Relaxed structures from a DFT study of interstitial O near the interface of amorphous Al2O3 on amorphous InGa3Zn2O8

They can include metastable forms and reference structures, such as a clean host or a free molecule. Learned potentials proposed many of the starting structures, and made any amorphous part.

A periodic cell (Al52Ga30In10O159Zn20, charge -1, net moment 1 μB), relaxed in r2SCAN:
271
Lattice="11 0 0 0 11 0 0 0 25.3497" pbc="T T T"
Al 6.703 8.205 0.079
O 7.966 9.48 0.075
Ga 8.347 3.85 0.229
O 5.388 6.899 0.345
O 0.33 9.885 0.254
In 2.396 3.784 0.459
Zn 3.601 0.655 0.732
Zn 7.664 0.387 0.783
Ga 9.623 9.119 0.853
Ga 5.402 5.012 0.984
Ga 3.286 7.155 0.975
O 5.731 3.101 1.228
O 3.553 5.315 1.245
O 1.455 7.671 1.191
O 8.877 5.371 1.274
In 10.901 6.156 1.28
O 8.925 2.743 1.591
O 2.951 2.237 1.731
O 0.341 0.943 1.796
Zn 10.851 2.797 1.848
O 3.24 10.135 1.829
Zn 1.408 9.616 1.937
O 6.857 8.076 2.083
O 9.039 10.545 2.095
O 6.368 0.335 2.247
O 9.84 7.803 2.205
O 0.724 4.429 2.351
Ga 6.058 2.06 2.684
O 5.928 5.507 2.742
O 3.863 7.72 2.667
Zn 8.239 6.651 2.792
Zn 8.601 3.876 3.114
Ga 5.561 7.309 3.22
Ga 10.252 0.363 3.253
In 7.46 9.817 3.399
Ga 2.812 2.012 3.515
Ga 3.903 9.943 3.502
O 0.323 9.782 3.603
O 4.636 2.557 3.893
O 7.293 2.624 3.91
O 0.766 6.745 3.851
Zn 4.749 4.625 3.976
Ga 1.213 4.859 4.082
Ga 10.423 8.081 4.051
O 10.065 1.989 4.201
O 8.606 5.369 4.247
Zn 2.629 7.215 4.184
O 2.937 0.38 4.285
O 5.546 9.628 4.253
O 8.55 8.27 4.442
O 1.794 3.018 4.624
O 3.056 5.335 4.688
O 8.746 10.878 4.847
O 3.116 8.876 4.987
Zn 1.596 10.156 5.044
Ga 8.298 1.665 5.144
O 5.418 7.183 5.067
Ga 5.367 2.439 5.629
O 5.792 4.24 5.701
Zn 10.749 2.893 5.828
O 0.478 4.748 5.828
Ga 4.889 8.841 5.926
O 10.699 8.292 5.969
O 6.634 1.21 6.066
In 7.752 5.068 6.139
Zn 4.766 5.998 6.405
In 8.93 9.346 6.395
O 8.763 2.957 6.471
In 2.402 4.03 6.57
Zn 10.816 6.339 6.728
O 3.875 2.344 6.795
O 0.971 10.563 6.751
O 4.642 10.48 6.919
O 6.939 9.09 7.025
Zn 2.213 0.918 7.162
O 1.02 2.521 7.389
O 9.113 5.924 7.414
Ga 6.464 10.87 7.406
O 6.325 6.015 7.614
Ga 0.85 8.861 7.593
O 1.294 7.062 7.698
O 4.33 8.018 7.654
O 3.67 5.153 7.754
O 8.527 0.173 7.917
In 8.047 2.261 8.421
Ga 4.461 1.938 8.541
O 10.081 9.098 8.478
Ga 3.921 9.776 8.543
O 6.132 1.235 8.701
Zn 2.907 6.851 8.738
In 6.221 7.809 8.764
O 3.204 0.677 8.891
Ga 5.454 4.862 8.909
O 2.163 9.283 8.87
Ga 0.396 2.634 9.15
O 7.14 4.032 9.095
Zn 8.805 5.164 9.163
O 9.681 3.231 9.436
O 5.548 9.712 9.549
Ga 9.562 10.804 9.543
O 0.148 0.84 9.714
O 4.502 3.347 9.682
O 1.618 3.912 9.775
O 4.879 6.344 9.92
O 7.849 7.297 9.941
Ga 9.575 7.928 9.852
Zn 1.769 10.853 10.072
O 10.182 6.251 10.216
Zn 6.345 0.24 10.529
O 8.249 0.953 10.452
Ga 3.064 3.359 10.828
O 2.291 6.883 10.757
O 9.787 9.45 10.977
In 0.795 5.396 11.11
O 2.88 9.858 11.29
O 2.45 1.774 11.515
In 9.148 2.539 11.569
Zn 7.781 6.292 11.697
Ga 4.313 6.421 11.699
O 10.98 3.517 11.932
O 5.332 1.024 12.004
O 3.51 4.687 12.044
Ga 2.193 8.345 11.953
O 8.243 4.453 12.115
Zn 3.609 0.252 12.377
O 6.016 6.908 12.355
O 10.285 1.106 12.829
Ga 1.073 1.548 12.771
Ga 9.816 9.077 12.803
O 3.502 7.533 13.024
O 8.47 7.799 12.958
O 0.612 8.315 13.003
O 0.615 5.623 13.246
Ga 6.17 1.857 13.373
O 1.963 0.083 13.508
Ga 6.701 8.221 13.497
O 8.018 2.103 13.582
O 5.989 3.673 13.645
Al 0.042 4.029 13.641
Al 7.834 4.071 13.795
Zn 4.12 4.16 13.756
O 6.575 10.02 13.762
O 1.272 2.843 14.062
Al 0.708 7.023 14.253
O 9.707 10.011 14.392
Ga 9.448 0.942 14.559
O 9.553 4.013 14.587
O 7.508 5.585 14.777
Al 3.744 7.498 14.839
O 4.217 5.702 15.034
O 5.525 1.358 15.097
O 5.785 7.607 15.086
O 3.357 9.295 15.118
Al 2.01 10.481 15.132
O 2.09 6.766 15.264
O 10.345 7.264 15.31
Al 6.489 10.839 15.289
O 3.309 3.42 15.494
Al 5.897 5.778 15.617
Al 8.785 6.479 15.717
Al 1.465 2.499 15.835
O 8.085 0.361 15.899
O 10.555 1.888 15.894
Al 2.568 5.114 15.893
Al 9.969 8.988 15.88
O 0.678 9.67 16.049
O 2.316 0.949 16.055
O 0.877 4.264 16.143
O 8.3 8.21 16.087
Al 4.815 2.687 16.154
Al 9.886 3.566 16.392
O 5.858 4.112 16.474
O 5.764 9.812 16.505
Al 6.619 8.216 16.718
Al 4.094 9.372 16.735
O 9.043 5.174 16.927
O 8.163 2.86 16.953
O 4.115 7.658 17.025
O 6.74 6.371 17.169
Al 7.379 4.403 17.365
Al 8.069 1.198 17.469
O 2.718 5.309 17.637
O 4.392 1.942 17.661
O 2.958 10.194 17.681
O 1.625 2.52 17.824
Al 1.184 9.617 17.786
Al 2.758 1.02 17.935
O 10.378 3.448 18.233
Al 1.263 4.336 18.246
Al 2.962 6.983 18.173
O 1.492 7.95 18.229
O 10.286 9.107 18.171
O 6.631 0.627 18.334
O 6.928 8.549 18.445
O 9.442 0.794 18.516
O 0.985 0.194 18.627
Al 0.011 1.796 18.589
O 0.204 5.728 18.593
Al 7.332 6.84 18.919
Al 9.554 5.049 18.968
Al 10.841 7.435 18.963
O 7.583 4.777 19.09
O 9.075 6.858 19.093
Al 5.221 1.58 19.218
Al 6.477 10.081 19.36
Al 9.537 10.226 19.393
O 3.497 0.944 19.687
O 4.862 9.345 19.738
O 3.537 6.825 19.819
O 1.967 4.24 20.056
O 6.054 6.461 20.102
O 6.013 2.941 20.165
O 0.558 1.879 20.3
O 8.023 10.019 20.265
Al 1.093 0.13 20.515
O 5.801 0.482 20.625
Al 6.231 4.726 20.559
O 2.243 9.729 20.637
O 9.854 4.696 20.695
O 0.28 7.5 20.684
Al 4.999 7.824 20.709
Al 3.911 10.504 20.712
Al 2.994 5.494 20.824
O 10.529 10.328 20.813
Al 1.391 3.046 21.255
Al 6.623 1.829 21.514
O 4.446 4.67 21.468
Al 0.099 5.843 21.553
Al 1.835 8.133 21.567
O 6.313 8.501 21.794
O 1.861 6.234 21.948
Al 7.67 9.532 21.946
O 8.303 2.347 21.997
O 3.705 8.121 21.984
O 7.244 4.921 22.088
Al 8.937 4.238 22.172
O 1.129 0.374 22.31
O 2.776 2.447 22.267
O 0.49 3.981 22.42
O 4.042 10.893 22.54
Al 10.719 10.165 22.625
Al 4.19 3.419 22.713
O 9.18 9.034 22.727
O 9.793 6.048 22.754
O 7.166 0.079 22.866
O 5.674 2.474 22.867
O 0.914 8.817 23.038
Al 2.598 0.815 23.076
Al 8.51 1.316 23.463
Al 6.695 5.759 23.573
O 5.043 6.329 23.57
Al 9.268 7.471 23.589
Al 4.335 7.949 23.602
Al 5.487 10.743 23.63
O 10.031 0.471 23.881
O 9.306 3.792 23.954
Al 0.067 3.958 24.096
O 7.645 7.096 24.238
O 5.481 9.122 24.361
O 4.076 3.502 24.475
O 2.175 0.597 24.734
O 2.923 7.965 24.653
Al 5.752 2.567 24.776
O 6.665 4.484 24.846
Al 1.109 8.349 24.773
O 5.147 0.861 24.934
O 7.571 1.903 24.852
O 0.921 5.167 25.026
O 10.356 7.68 24.955
O 0.535 2.595 25.127
Al 0.464 0.749 25.283

A periodic cell (Al52Ga30In10O159Zn20, charge +1, net moment 1 μB), relaxed in r2SCAN:
271
Lattice="11 0 0 0 11 0 0 0 25.3497" pbc="T T T"
O 8.024 9.535 0.011
Ga 8.356 3.888 0.203
O 0.338 9.899 0.26
In 2.467 3.846 0.442
O 5.44 6.989 0.386
Zn 3.607 0.666 0.696
Ga 9.689 9.092 0.932
Ga 5.45 5.105 0.993
Ga 3.348 7.253 1.028
Zn 7.984 0.888 1.053
O 5.77 3.177 1.225
O 8.953 5.362 1.23
O 1.484 7.71 1.212
O 7.339 8.822 1.203
O 3.601 5.393 1.254
In 10.969 6.161 1.288
O 8.929 2.696 1.572
O 2.982 2.265 1.698
Zn 10.914 2.812 1.731
O 3.306 10.075 1.712
O 0.358 0.948 1.781
Zn 1.456 9.724 1.91
O 9.065 10.552 2.095
O 6.417 0.423 2.163
O 0.723 4.415 2.342
O 9.854 7.787 2.325
Ga 5.976 2.095 2.672
O 3.994 7.771 2.735
O 5.97 5.564 2.771
Zn 8.285 6.338 2.81
Ga 10.309 0.33 3.242
Zn 8.739 3.592 3.287
In 7.303 9.903 3.339
Ga 3.841 9.812 3.436
Ga 2.794 1.993 3.481
Ga 5.626 7.305 3.522
O 7.344 7.837 3.543
O 0.397 9.796 3.606
O 0.944 6.684 3.832
O 4.609 2.55 3.89
Zn 4.754 4.595 3.907
O 7.252 2.484 3.953
Ga 10.707 8.037 3.967
O 2.882 0.312 4.121
Ga 1.229 4.773 4.088
O 9.972 1.879 4.25
O 8.768 5.156 4.314
Zn 2.794 7.088 4.325
O 5.431 9.613 4.314
O 1.698 2.898 4.594
O 3.063 5.158 4.656
O 8.68 10.663 4.832
O 2.932 8.886 5.001
Zn 1.62 10.339 5.148
Ga 8.26 1.484 5.192
O 4.989 7.151 5.251
Ga 5.473 2.448 5.584
O 5.891 4.264 5.611
O 10.045 7.984 5.645
O 0.489 4.679 5.83
Zn 10.667 2.887 5.885
Ga 4.564 8.825 6.013
O 6.603 1.08 6.054
In 7.818 4.952 6.203
O 8.718 2.819 6.497
In 2.399 3.844 6.546
Zn 4.776 5.765 6.497
Zn 10.734 6.311 6.615
O 4.035 2.446 6.745
In 9.082 9.558 6.653
O 0.516 10.303 6.66
O 4.501 10.433 6.972
O 7.053 9.143 7.171
O 0.937 2.433 7.443
O 1.324 7.066 7.446
Ga 6.281 10.793 7.399
O 9.176 5.708 7.494
O 6.306 5.97 7.687
Ga 0.816 8.749 7.744
Zn 1.487 0.555 7.782
O 3.551 5.073 7.78
O 4.184 8.049 7.838
O 8.823 0.232 8.056
Ga 4.434 1.94 8.461
In 8.052 2.208 8.502
O 10.082 8.855 8.459
O 6.124 1.194 8.666
Zn 2.844 6.695 8.71
Ga 3.837 9.799 8.693
In 6.171 7.817 8.778
O 1.984 9.585 8.849
O 3.155 0.744 8.903
Ga 5.506 4.822 9.033
Ga 0.382 2.73 9.219
O 7.16 3.981 9.159
Zn 8.794 5.121 9.276
O 9.669 3.221 9.537
O 5.516 9.745 9.573
O 0.243 0.865 9.7
O 4.517 3.303 9.683
O 1.617 3.956 9.824
Ga 9.588 10.912 9.757
Ga 9.503 7.91 9.921
O 4.879 6.299 9.99
O 7.777 7.332 9.985
Zn 1.901 0.055 10.372
O 10.069 6.235 10.371
O 8.22 1.006 10.542
Zn 6.312 0.261 10.55
O 2.09 6.938 10.604
Ga 3.084 3.359 10.829
O 9.814 9.476 10.981
In 0.748 5.4 11.193
O 3.023 9.798 11.265
O 2.455 1.753 11.5
In 9.165 2.596 11.669
Zn 7.867 6.316 11.74
Ga 4.463 6.367 11.787
Ga 2.209 8.299 11.874
O 5.328 1.033 12.041
O 3.538 4.683 12.049
O 0.01 3.535 12.057
O 8.222 4.465 12.137
O 6.106 6.901 12.43
Zn 3.687 0.167 12.49
O 10.3 1.056 12.805
Ga 1.074 1.554 12.772
Ga 9.877 9.124 12.837
O 3.509 7.49 12.963
O 8.533 7.845 12.965
O 0.656 8.349 12.987
O 0.676 5.658 13.297
Ga 6.197 1.872 13.39
O 1.982 0.052 13.465
Ga 6.774 8.252 13.536
O 8.043 2.115 13.611
O 6.002 3.684 13.665
Al 0.161 4.07 13.822
Zn 4.118 4.131 13.769
Al 7.845 4.098 13.824
O 6.597 10.048 13.768
O 1.38 2.796 14.039
Al 0.739 7.084 14.272
O 9.735 10.034 14.432
Ga 9.467 0.95 14.572
O 9.556 4.031 14.59
O 7.525 5.613 14.793
Al 3.774 7.518 14.799
O 4.23 5.72 15.003
O 5.543 1.374 15.107
O 5.796 7.631 15.087
O 3.409 9.319 15.078
Al 2.04 10.486 15.108
O 2.128 6.835 15.273
O 10.374 7.299 15.332
Al 6.511 10.86 15.302
O 3.33 3.444 15.511
Al 5.904 5.803 15.614
Al 8.813 6.507 15.715
Al 1.524 2.518 15.812
O 8.102 0.386 15.909
O 10.584 1.912 15.883
O 0.863 4.305 15.895
Al 2.567 5.151 15.853
Al 9.991 9.013 15.937
O 2.346 0.955 16.032
O 0.726 9.674 16.028
O 8.307 8.229 16.078
Al 4.843 2.714 16.154
Al 9.89 3.587 16.373
O 5.872 4.141 16.476
O 5.787 9.831 16.514
Al 6.632 8.232 16.72
Al 4.119 9.383 16.714
O 9.071 5.207 16.933
O 8.184 2.896 16.951
O 4.136 7.673 17.021
O 6.752 6.39 17.174
Al 7.395 4.444 17.352
Al 8.076 1.235 17.465
O 2.679 5.321 17.602
O 4.407 1.966 17.652
O 2.99 10.213 17.664
O 1.652 2.578 17.767
Al 1.228 9.646 17.756
Al 2.785 1.042 17.903
Al 2.962 6.996 18.14
O 10.285 9.142 18.104
O 10.433 3.491 18.197
O 1.501 7.98 18.225
O 6.642 0.662 18.329
Al 1.304 4.351 18.332
O 6.947 8.572 18.447
O 9.461 0.833 18.496
Al 0.031 1.82 18.533
O 1.007 0.227 18.586
O 0.242 5.751 18.615
Al 9.574 5.08 18.937
Al 7.357 6.87 18.908
Al 10.856 7.466 18.937
O 7.614 4.798 19.082
O 9.101 6.889 19.072
Al 5.231 1.604 19.203
Al 6.489 10.109 19.339
Al 9.55 10.259 19.351
O 3.5 0.975 19.67
O 4.864 9.382 19.707
O 3.562 6.826 19.777
O 6.021 2.973 20.142
O 2.016 4.247 20.069
O 6.074 6.477 20.082
O 8.043 10.067 20.237
O 0.581 1.913 20.252
Al 1.097 0.164 20.477
Al 6.273 4.747 20.511
O 5.816 0.515 20.622
Al 5.013 7.848 20.649
O 2.237 9.762 20.619
O 9.878 4.722 20.669
O 0.276 7.546 20.665
Al 3.907 10.531 20.678
Al 3.03 5.525 20.82
O 10.542 10.344 20.777
Al 1.406 3.05 21.249
Al 6.646 1.875 21.477
O 4.478 4.714 21.484
Al 0.115 5.874 21.504
Al 1.819 8.164 21.528
O 6.339 8.523 21.722
O 1.866 6.261 21.914
O 3.692 8.136 21.918
Al 7.683 9.563 21.901
O 8.334 2.36 21.982
O 7.286 4.91 22.043
Al 8.984 4.221 22.143
O 1.113 0.415 22.284
O 2.789 2.469 22.266
O 0.487 3.974 22.402
O 4.027 10.925 22.5
Al 10.727 10.193 22.591
Al 4.21 3.434 22.687
O 9.868 6.075 22.748
O 9.185 9.082 22.734
O 5.699 2.495 22.849
O 7.189 0.097 22.866
Al 2.591 0.835 23.049
O 0.906 8.831 23.039
Al 8.505 1.325 23.449
Al 6.714 5.751 23.488
Al 9.34 7.498 23.55
Al 4.268 8.003 23.535
O 5.091 6.429 23.578
Al 5.482 10.846 23.571
O 10.028 0.488 23.894
O 9.331 3.843 23.948
Al 0.092 3.993 24.079
O 7.675 7.117 24.081
O 5.449 9.185 24.208
O 4.111 3.566 24.449
O 2.168 0.6 24.706
O 2.933 7.996 24.663
O 7.588 1.996 24.826
Al 5.754 2.618 24.764
O 6.681 4.562 24.838
Al 1.129 8.375 24.78
O 5.125 0.93 24.892
O 0.97 5.183 25.02
O 10.343 7.701 25.004
O 0.535 2.613 25.113
Al 6.626 8.18 25.065
Al 0.463 0.76 25.236

A periodic cell (Al52Ga30In10O159Zn20), relaxed in r2SCAN:
271
Lattice="11 0 0 0 11 0 0 0 25.3497" pbc="T T T"
Ga 8.362 3.928 0.229
O 7.9 9.414 0.193
O 0.275 9.898 0.281
In 2.512 3.704 0.402
Zn 7.615 0.37 0.742
Zn 3.634 0.49 0.656
O 5.642 7.303 0.741
Ga 5.671 5.352 0.941
O 3.758 5.66 0.938
Ga 9.587 9.081 0.931
O 8.905 5.502 1.128
Ga 3.482 7.676 1.055
O 5.773 3.227 1.187
O 1.519 7.745 1.196
In 0 6.176 1.289
O 2.998 2.081 1.623
O 8.912 2.813 1.604
Zn 10.867 2.814 1.713
O 3.334 9.841 1.652
O 0.327 0.947 1.772
Zn 1.399 9.729 1.93
O 3.152 4.926 2.09
O 8.968 10.544 2.148
O 6.267 0.37 2.166
O 9.869 7.794 2.327
O 0.361 4.45 2.515
Ga 6.047 2.127 2.599
O 5.96 5.507 2.799
Zn 8.318 6.412 2.77
O 3.946 7.738 2.889
Ga 10.255 0.357 3.204
O 7.264 7.992 3.155
Zn 8.722 3.708 3.279
Ga 2.822 1.958 3.42
Ga 5.653 7.249 3.455
Ga 3.838 9.752 3.459
In 7.256 10.02 3.474
O 0.351 9.813 3.617
Zn 4.499 4.558 3.664
O 4.625 2.525 3.831
O 7.279 2.478 3.927
O 0.935 6.714 3.893
O 2.792 0.243 3.976
Ga 10.683 8.054 3.981
Ga 1.204 4.796 4.106
O 10.001 1.861 4.294
O 8.7 5.269 4.32
Zn 2.752 7.106 4.428
O 5.399 9.759 4.408
O 1.786 2.945 4.522
O 3.065 5.216 4.843
O 8.652 10.691 4.918
O 2.94 8.898 5.082
Zn 1.593 10.334 5.136
Ga 8.282 1.536 5.202
O 5.188 7.23 5.255
Ga 5.48 2.504 5.525
O 5.894 4.287 5.581
O 10.009 7.994 5.654
Zn 10.664 2.888 5.905
O 0.495 4.656 5.859
Ga 4.608 8.843 6.028
O 6.612 1.151 6.067
In 7.774 5.01 6.213
Zn 4.776 5.764 6.376
O 8.726 2.859 6.508
In 2.429 3.851 6.548
Zn 10.731 6.311 6.61
O 4.043 2.439 6.72
In 9.109 9.585 6.7
O 0.525 10.293 6.675
O 4.507 10.454 7.006
O 7.066 9.187 7.202
O 0.952 2.426 7.445
O 1.341 7.05 7.442
Ga 6.287 10.837 7.357
O 9.17 5.728 7.495
O 6.284 6.015 7.655
Zn 1.499 0.551 7.785
O 3.633 5.074 7.79
O 4.184 8.067 7.839
Ga 0.841 8.734 7.754
O 8.861 0.263 8.089
Ga 4.44 1.934 8.438
In 8.032 2.23 8.494
O 10.107 8.831 8.465
O 6.124 1.178 8.682
Zn 2.879 6.697 8.706
Ga 3.848 9.805 8.711
In 6.165 7.829 8.778
O 3.152 0.755 8.912
Ga 5.431 4.84 8.947
O 1.99 9.589 8.862
O 7.115 4.005 9.098
Ga 0.369 2.736 9.212
Zn 8.755 5.136 9.264
O 9.654 3.234 9.538
O 5.487 9.715 9.645
O 0.24 0.886 9.734
O 4.509 3.29 9.673
O 1.609 3.957 9.823
Ga 9.58 10.948 9.8
Ga 9.501 7.912 9.924
O 4.861 6.307 9.981
O 7.772 7.341 9.985
Zn 1.899 0.063 10.377
O 10.042 6.232 10.393
Zn 6.299 0.251 10.557
O 8.202 1.022 10.57
O 2.07 6.941 10.596
Ga 3.084 3.352 10.819
O 9.802 9.484 10.988
In 0.737 5.398 11.188
O 3.004 9.803 11.283
O 2.454 1.754 11.51
In 9.161 2.608 11.674
Zn 7.868 6.316 11.732
Ga 4.465 6.362 11.778
Ga 2.203 8.292 11.872
O 3.537 4.679 12.041
O 5.321 1.032 12.053
O 0.003 3.539 12.066
O 8.204 4.463 12.138
O 6.105 6.894 12.43
Zn 3.679 0.168 12.5
O 10.292 1.055 12.808
Ga 1.067 1.551 12.773
Ga 9.871 9.124 12.844
O 3.507 7.484 12.959
O 8.53 7.842 12.97
O 0.649 8.349 12.988
O 0.676 5.661 13.294
Ga 6.193 1.869 13.397
O 1.975 0.053 13.476
Ga 6.769 8.246 13.538
O 8.038 2.118 13.62
O 5.993 3.68 13.675
Al 0.166 4.074 13.835
Zn 4.11 4.129 13.764
Al 7.836 4.097 13.827
O 6.595 10.041 13.772
O 1.382 2.794 14.034
Al 0.735 7.085 14.27
O 9.731 10.031 14.441
Ga 9.461 0.949 14.575
O 9.55 4.035 14.588
O 7.517 5.614 14.792
Al 3.772 7.518 14.797
O 4.224 5.717 15.001
O 5.537 1.367 15.113
O 5.792 7.626 15.089
O 3.414 9.318 15.082
Al 2.045 10.485 15.118
O 2.125 6.838 15.27
O 10.37 7.297 15.331
Al 6.505 10.852 15.306
O 3.328 3.444 15.512
Al 5.897 5.801 15.617
Al 8.809 6.504 15.712
Al 1.523 2.523 15.808
Al 2.563 5.154 15.85
O 8.096 0.385 15.908
O 10.581 1.918 15.879
O 0.859 4.312 15.865
Al 9.991 9.009 15.947
O 2.345 0.962 16.032
O 0.728 9.669 16.027
O 8.305 8.224 16.082
Al 4.839 2.712 16.157
Al 9.875 3.587 16.372
O 5.866 4.14 16.478
O 5.787 9.818 16.515
Al 6.634 8.224 16.732
Al 4.12 9.372 16.727
O 8.172 2.893 16.948
O 9.062 5.206 16.928
O 4.125 7.662 17.02
O 6.746 6.384 17.177
Al 7.39 4.444 17.355
Al 8.06 1.232 17.466
O 2.666 5.317 17.599
O 2.977 10.214 17.648
O 4.405 1.964 17.655
O 1.647 2.588 17.76
Al 1.225 9.643 17.757
Al 2.782 1.044 17.901
Al 2.952 6.99 18.144
O 10.28 9.138 18.089
O 10.425 3.494 18.19
O 1.495 7.979 18.229
O 6.634 0.64 18.324
Al 1.293 4.354 18.341
O 9.461 0.84 18.475
Al 0.026 1.825 18.52
O 6.945 8.557 18.458
O 0.998 0.234 18.569
O 0.226 5.753 18.59
Al 7.349 6.856 18.926
Al 10.852 7.459 18.949
Al 9.568 5.078 18.951
O 7.617 4.795 19.082
O 9.096 6.887 19.087
Al 5.235 1.58 19.205
Al 9.554 10.268 19.33
Al 6.477 10.085 19.368
O 4.825 9.371 19.646
O 3.493 0.963 19.662
O 3.553 6.81 19.775
O 6.062 2.931 20.13
O 1.979 4.261 20.075
O 6.057 6.455 20.081
O 0.571 1.92 20.239
O 8.06 10.097 20.215
Al 1.086 0.172 20.464
Al 6.252 4.718 20.517
O 5.811 0.483 20.616
Al 5.003 7.847 20.627
O 2.203 9.762 20.586
O 9.895 4.715 20.679
O 0.287 7.517 20.673
Al 3.879 10.496 20.66
Al 3.036 5.511 20.827
O 10.54 10.34 20.758
Al 1.395 3.046 21.253
O 4.467 4.622 21.398
Al 6.672 1.833 21.478
Al 0.141 5.85 21.534
Al 1.826 8.169 21.531
O 6.354 8.586 21.608
O 1.893 6.263 21.937
O 3.689 8.204 21.879
Al 7.711 9.578 21.877
O 8.349 2.368 21.973
O 7.287 4.903 22.026
Al 8.975 4.229 22.151
O 1.098 0.422 22.264
O 2.776 2.454 22.258
O 0.512 3.985 22.424
O 4.01 10.942 22.467
Al 10.72 10.191 22.578
Al 4.221 3.4 22.657
O 9.2 9.068 22.708
O 7.208 0.118 22.826
O 5.711 2.464 22.844
O 9.88 6.044 22.774
Al 2.573 0.82 23.04
O 0.905 8.842 23.034
Al 6.663 5.808 23.424
Al 8.533 1.373 23.46
O 5.083 6.415 23.47
Al 4.297 7.94 23.482
Al 5.48 10.833 23.495
Al 9.345 7.489 23.55
O 10.033 0.486 23.874
O 9.334 3.775 23.954
O 7.666 7.15 24.024
Al 0.096 3.968 24.1
O 5.473 9.178 24.124
O 4.105 3.491 24.42
O 2.969 8.116 24.63
O 2.155 0.527 24.694
Al 5.749 2.593 24.779
O 6.712 4.635 24.818
Al 1.13 8.404 24.785
O 5.163 0.864 24.885
O 7.571 1.926 24.852
O 10.36 7.695 24.994
Al 6.683 8.256 25.04
O 0.56 2.57 25.102
O 1.006 5.096 25.097
Al 0.442 0.731 25.234
